Relaxed structures: P-3m1 MgBr2(0001) on I-42m Ag2BaGeS4(100)

4 cells of MgBr2(0001) on 1 of Ag2BaGeS4(100), with [1-100] along [010]; the film is strained by +4.6% and +2.9% in the plane and −2.4% along its normal. The learned potential PET-MAD placed the film on the substrate, for up to three pairs of terminations. DFT then relaxed up to 6 Å on each side of the interface, with the rest of the substrate held and the rest of the film rigid, and the same atoms of each slab alone.

The interface (14 Ag, 7 Ba, 24 Br, 7 Ge, 12 Mg and 28 S atoms), relaxed in r2SCAN+rVV10:
92
Lattice="6.8125 0 0 0 8.0011 0 0 0 56" pbc="T T F"
S 1.235 2.613 7.433
S 5.571 5.387 7.434
Ge 6.81 4.001 8.623
Ag 3.254 2.575 8.831
Ag 3.553 5.416 8.832
Ba 0.004 7.997 8.865
S 5.453 2.768 9.96
S 1.356 5.232 9.959
S 2.095 1.252 10.934
S 4.718 6.751 10.934
Ge 3.406 0.001 12.205
Ag 6.772 1.869 12.159
Ba 3.408 4.003 12.249
Ag 0.035 6.132 12.161
S 4.7 1.251 13.504
S 2.113 6.75 13.504
S 1.293 2.75 14.323
S 5.519 5.252 14.323
Ba 0 0 15.617
Ag 3.406 2 15.617
Ge 0 4.001 15.617
Ag 3.406 6.001 15.617
S 5.519 2.75 16.91
S 1.293 5.252 16.91
S 2.113 1.251 17.73
S 4.7 6.75 17.73
Ge 3.406 0 19.023
Ag 0 2 19.023
Ba 3.406 4.001 19.023
Ag 0 6.001 19.023
S 4.7 1.251 20.316
S 2.113 6.75 20.316
S 1.293 2.75 21.136
S 5.519 5.252 21.136
Ba 0 0 22.429
Ag 3.406 2 22.429
Ge 0 4.001 22.429
Ag 3.406 6.001 22.429
S 5.519 2.75 23.723
S 1.293 5.252 23.723
S 2.113 1.251 24.542
S 4.7 6.75 24.542
Ge 3.406 0 25.842
Ba 3.405 4 25.803
Ag 0.009 1.65 25.853
Ag 6.803 6.352 25.853
S 4.715 1.242 27.124
S 2.096 6.758 27.124
S 1.35 2.725 28.085
S 5.457 5.273 28.085
Ag 3.515 2.576 29.237
Ag 3.292 5.42 29.237
Ba 6.81 7.999 29.273
Ge 6.809 3.998 29.382
S 5.551 2.633 30.581
S 1.256 5.362 30.579
Br 6.779 0.028 33.42
Br 3.344 2.029 33.469
Br 3.394 6.037 33.466
Br 6.779 4.032 33.573
Mg 4.496 0.029 34.913
Mg 1.101 2.038 34.945
Mg 4.513 4.031 34.944
Mg 1.106 6.023 34.924
Br 2.218 0.023 36.364
Br 5.632 1.994 36.38
Br 2.267 4.036 36.397
Br 5.643 6.065 36.383
Br 6.758 0.026 39.603
Br 3.352 2.027 39.603
Br 6.758 4.027 39.603
Br 3.352 6.027 39.603
Mg 4.491 0.027 41.049
Mg 1.084 2.027 41.049
Mg 4.491 4.027 41.049
Mg 1.084 6.028 41.049
Br 2.222 0.026 42.496
Br 5.628 2.026 42.496
Br 2.222 4.027 42.496
Br 5.628 6.027 42.496
Br 6.742 0.026 45.7
Br 3.335 2.026 45.7
Br 6.742 4.026 45.7
Br 3.335 6.027 45.7
Mg 4.47 0.027 47.145
Mg 1.064 2.027 47.145
Mg 4.47 4.027 47.145
Mg 1.064 6.028 47.145
Br 2.202 0.025 48.598
Br 5.608 2.025 48.598
Br 2.202 4.026 48.598
Br 5.608 6.026 48.598

The strained slab of P-3m1 MgBr2(0001) alone (24 Br and 12 Mg atoms), relaxed in r2SCAN+rVV10:
36
Lattice="6.8125 0 0 0 8.0011 0 0 0 28.8" pbc="T T F"
Br 6.767 0.019 6.841
Br 3.361 2.019 6.841
Br 6.767 4.019 6.841
Br 3.361 6.019 6.841
Mg 4.497 0.021 8.295
Mg 1.091 2.021 8.295
Mg 4.497 4.022 8.295
Mg 1.091 6.022 8.295
Br 2.229 0.019 9.74
Br 5.635 2.019 9.74
Br 2.229 4.019 9.74
Br 5.635 6.02 9.74
Br 6.755 0.018 12.964
Br 3.348 2.018 12.964
Br 6.755 4.018 12.964
Br 3.348 6.019 12.964
Mg 4.487 0.018 14.41
Mg 1.081 2.018 14.41
Mg 4.487 4.019 14.41
Mg 1.081 6.019 14.41
Br 2.218 0.017 15.857
Br 5.624 2.017 15.857
Br 2.218 4.018 15.857
Br 5.624 6.018 15.857
Br 6.738 0.017 19.062
Br 3.332 2.017 19.062
Br 6.738 4.018 19.062
Br 3.332 6.018 19.062
Mg 4.467 0.018 20.506
Mg 1.06 2.018 20.506
Mg 4.467 4.019 20.506
Mg 1.06 6.019 20.506
Br 2.199 0.016 21.959
Br 5.605 2.017 21.959
Br 2.199 4.017 21.959
Br 5.605 6.017 21.959
